Relaxed structures: VMnCo4Ga2

The V and Ga atoms of VMnCo4Ga2 were arranged in different patterns on the sites that they share. All patterns used one cell of 16 atoms with 6 of these sites, and the atoms and the lattice relaxed.

VMnCo4Ga2 (R-3m), R-3m order with 100% unlike pairs, spin-polarized, relaxed in PBEsol:
{"group": "R-3m", "cell": {"a": 4.006, "c": 19.606}, "sites": [["Co", "6c", 0, 0, 0.1229], ["Co", "6c", 0, 0, 0.3732], ["Ga", "6c", 0, 0, 0.2484], ["Mn", "3b", 0, 0, 0.5], ["V", "3a", 0, 0, 0]]}

VMnCo4Ga2 (R-3m), R-3m order with 100% unlike pairs, spin-polarized, relaxed in r2SCAN:
{"group": "R-3m", "cell": {"a": 4.034, "c": 19.743}, "sites": [["Co", "6c", 0, 0, 0.1224], ["Co", "6c", 0, 0, 0.3729], ["Ga", "6c", 0, 0, 0.2481], ["Mn", "3b", 0, 0, 0.5], ["V", "3a", 0, 0, 0]]}

VMnCo4Ga2 (R3m), R3m order with 75% unlike pairs, spin-polarized, relaxed in r2SCAN (doubtful):
{"group": "R3m", "cell": {"a": 4.035, "c": 39.725}, "sites": [["Co", "3a", 0, 0, 0.0607], ["Co", "3a", 0, 0, 0.1888], ["Co", "3a", 0, 0, 0.3137], ["Co", "3a", 0, 0, 0.4379], ["Co", "3a", 0, 0, 0.5619], ["Co", "3a", 0, 0, 0.6863], ["Co", "3a", 0, 0, 0.8139], ["Co", "3a", 0, 0, 0.9373], ["Ga", "3a", 0, 0, 0.1229], ["Ga", "3a", 0, 0, 0.3759], ["Ga", "3a", 0, 0, 0.5003], ["Ga", "3a", 0, 0, 0.6246], ["Mn", "3a", 0, 0, 0.251], ["Mn", "3a", 0, 0, 0.7498], ["V", "3a", 0, 0, 0.0003], ["V", "3a", 0, 0, 0.8747]]}

VMnCo4Ga2 (R-3m), R-3m order with 50% unlike pairs, spin-polarized, relaxed in r2SCAN:
{"group": "R-3m", "cell": {"a": 4.037, "c": 39.867}, "sites": [["Co", "6c", 0, 0, 0.0638], ["Co", "6c", 0, 0, 0.1872], ["Co", "6c", 0, 0, 0.3117], ["Co", "6c", 0, 0, 0.439], ["Ga", "6c", 0, 0, 0.2495], ["Ga", "6c", 0, 0, 0.373], ["Mn", "3a", 0, 0, 0], ["Mn", "3b", 0, 0, 0.5], ["V", "6c", 0, 0, 0.1242]]}

VMnCo4Ga2 (R3m), R3m order with 25% unlike pairs, spin-polarized, relaxed in PBEsol:
{"group": "R3m", "cell": {"a": 4.01, "c": 39.357}, "sites": [["Co", "3a", 0, 0, 0.0604], ["Co", "3a", 0, 0, 0.1871], ["Co", "3a", 0, 0, 0.3151], ["Co", "3a", 0, 0, 0.4365], ["Co", "3a", 0, 0, 0.5623], ["Co", "3a", 0, 0, 0.6879], ["Co", "3a", 0, 0, 0.8123], ["Co", "3a", 0, 0, 0.9385], ["Ga", "3a", 0, 0, 0.1236], ["Ga", "3a", 0, 0, 0.5002], ["Ga", "3a", 0, 0, 0.6241], ["Ga", "3a", 0, 0, 0.8765], ["Mn", "3a", 0, 0, 0.2498], ["Mn", "3a", 0, 0, 0.7506], ["V", "3a", 0, 0, 0.3768], ["V", "3a", 0, 0, 0.9983]]}

VMnCo4Ga2 (R3m), R3m order with 25% unlike pairs, spin-polarized, relaxed in r2SCAN:
{"group": "R3m", "cell": {"a": 4.05, "c": 39.708}, "sites": [["Co", "3a", 0, 0, 0.0601], ["Co", "3a", 0, 0, 0.1867], ["Co", "3a", 0, 0, 0.3156], ["Co", "3a", 0, 0, 0.4369], ["Co", "3a", 0, 0, 0.5617], ["Co", "3a", 0, 0, 0.6877], ["Co", "3a", 0, 0, 0.8132], ["Co", "3a", 0, 0, 0.9387], ["Ga", "3a", 0, 0, 0.1236], ["Ga", "3a", 0, 0, 0.5001], ["Ga", "3a", 0, 0, 0.6238], ["Ga", "3a", 0, 0, 0.8766], ["Mn", "3a", 0, 0, 0.2499], ["Mn", "3a", 0, 0, 0.7509], ["V", "3a", 0, 0, 0.3767], ["V", "3a", 0, 0, 0.9977]]}
